Relaxed structures: F-43m YNiSb(110) on Pnma YF3(010)

1 cell of YNiSb(110) on 1 of YF3(010), with [1-10] along [001]; the film is strained by +0.9% and −2.8% in the plane and +1.0% along its normal. The learned potential PET-MAD placed the film on the substrate, for up to three pairs of terminations. DFT then relaxed up to 6 Å on each side of the interface, with the rest of the substrate held and the rest of the film rigid, and the same atoms of each slab alone.

The interface (36 F, 10 Ni, 10 Sb and 22 Y atoms), relaxed in r2SCAN+rVV10:
78
Lattice="4.3396 0 0 0 6.3697 0 0 0 56" pbc="T T F"
F 3.741 1.006 6.93
F 2.769 4.191 6.93
F 1.725 0.131 8.154
Y 2.512 2.375 8.198
F 0.448 3.318 8.155
Y 3.999 5.559 8.197
F 3.79 1.052 9.514
F 2.72 4.237 9.516
F 1.651 2.14 10.349
F 0.52 5.327 10.349
Y 0.273 0.836 11.641
Y 1.893 4.021 11.641
F 3.97 3.051 11.65
F 2.541 6.234 11.651
F 1.659 2.127 12.93
F 0.511 5.311 12.93
F 3.829 1.058 13.792
F 2.68 4.243 13.792
F 1.801 0.134 15.069
Y 2.441 2.351 15.069
F 0.369 3.319 15.069
Y 4.068 5.535 15.069
F 3.829 1.058 16.347
F 2.68 4.243 16.347
F 1.659 2.127 17.209
F 0.511 5.311 17.209
Y 0.272 0.834 18.487
F 3.97 3.051 18.487
Y 1.898 4.019 18.487
F 2.539 6.236 18.487
F 1.659 2.127 19.765
F 0.511 5.311 19.765
F 3.829 1.058 20.627
F 2.68 4.243 20.627
F 1.805 0.119 21.92
Y 2.455 2.352 21.889
F 0.384 3.328 21.895
Y 4.087 5.526 21.92
F 3.84 1.042 23.174
F 2.719 4.239 23.187
F 1.668 2.123 23.976
F 0.543 5.294 24.186
Y 0.274 0.864 25.302
F 2.623 6.135 25.307
F 4.108 3.113 25.378
Y 2.014 3.972 25.375
F 1.924 1.96 26.369
F 4.123 1.013 27.412
Sb 1.865 4.613 28.492
Y 1.937 1.424 28.594
Ni 4.061 3.176 28.894
Sb 4.079 1.468 30.878
Y 4.066 4.65 30.878
Ni 1.901 6.287 30.875
Y 1.907 1.42 33.13
Ni 4.076 3.044 33.138
Sb 1.903 4.622 33.131
Sb 4.076 1.439 35.383
Y 4.075 4.606 35.384
Ni 1.906 6.224 35.384
Y 1.905 1.421 37.638
Ni 4.076 3.039 37.638
Sb 1.906 4.624 37.638
Sb 4.076 1.439 39.892
Y 4.075 4.606 39.893
Ni 1.906 6.224 39.893
Y 1.905 1.421 42.147
Ni 4.076 3.039 42.147
Sb 1.906 4.624 42.147
Sb 4.076 1.439 44.401
Y 4.075 4.606 44.402
Ni 1.906 6.224 44.402
Y 1.907 1.431 46.648
Ni 4.076 3.062 46.657
Sb 1.904 4.608 46.668
Ni 1.907 6.26 48.711
Y 4.073 4.559 48.933
Sb 4.077 1.37 48.983

The strained slab of F-43m YNiSb(110) alone (10 Ni, 10 Sb and 10 Y atoms), relaxed in r2SCAN+rVV10:
30
Lattice="4.3396 0 0 0 6.3697 0 0 0 33.6" pbc="T T F"
Y 2.077 1.273 6.641
Sb 2.077 4.449 6.576
Ni 4.247 2.924 6.883
Sb 4.247 1.297 8.884
Y 4.247 4.494 8.905
Ni 2.077 6.169 8.903
Y 2.077 1.313 11.151
Ni 4.247 2.918 11.174
Sb 2.077 4.511 11.162
Sb 4.247 1.323 13.41
Y 4.247 4.49 13.411
Ni 2.077 6.107 13.41
Y 2.077 1.305 15.665
Ni 4.247 2.923 15.665
Sb 2.078 4.507 15.664
Sb 4.247 1.323 17.919
Y 4.247 4.49 17.92
Ni 2.077 6.107 17.919
Y 2.077 1.305 20.174
Ni 4.247 2.923 20.174
Sb 2.078 4.507 20.173
Sb 4.247 1.323 22.428
Y 4.247 4.49 22.429
Ni 2.077 6.107 22.428
Y 2.078 1.314 24.674
Ni 4.248 2.946 24.684
Sb 2.075 4.491 24.695
Ni 2.078 6.143 26.738
Sb 4.248 1.254 27.01
Y 4.244 4.442 26.959
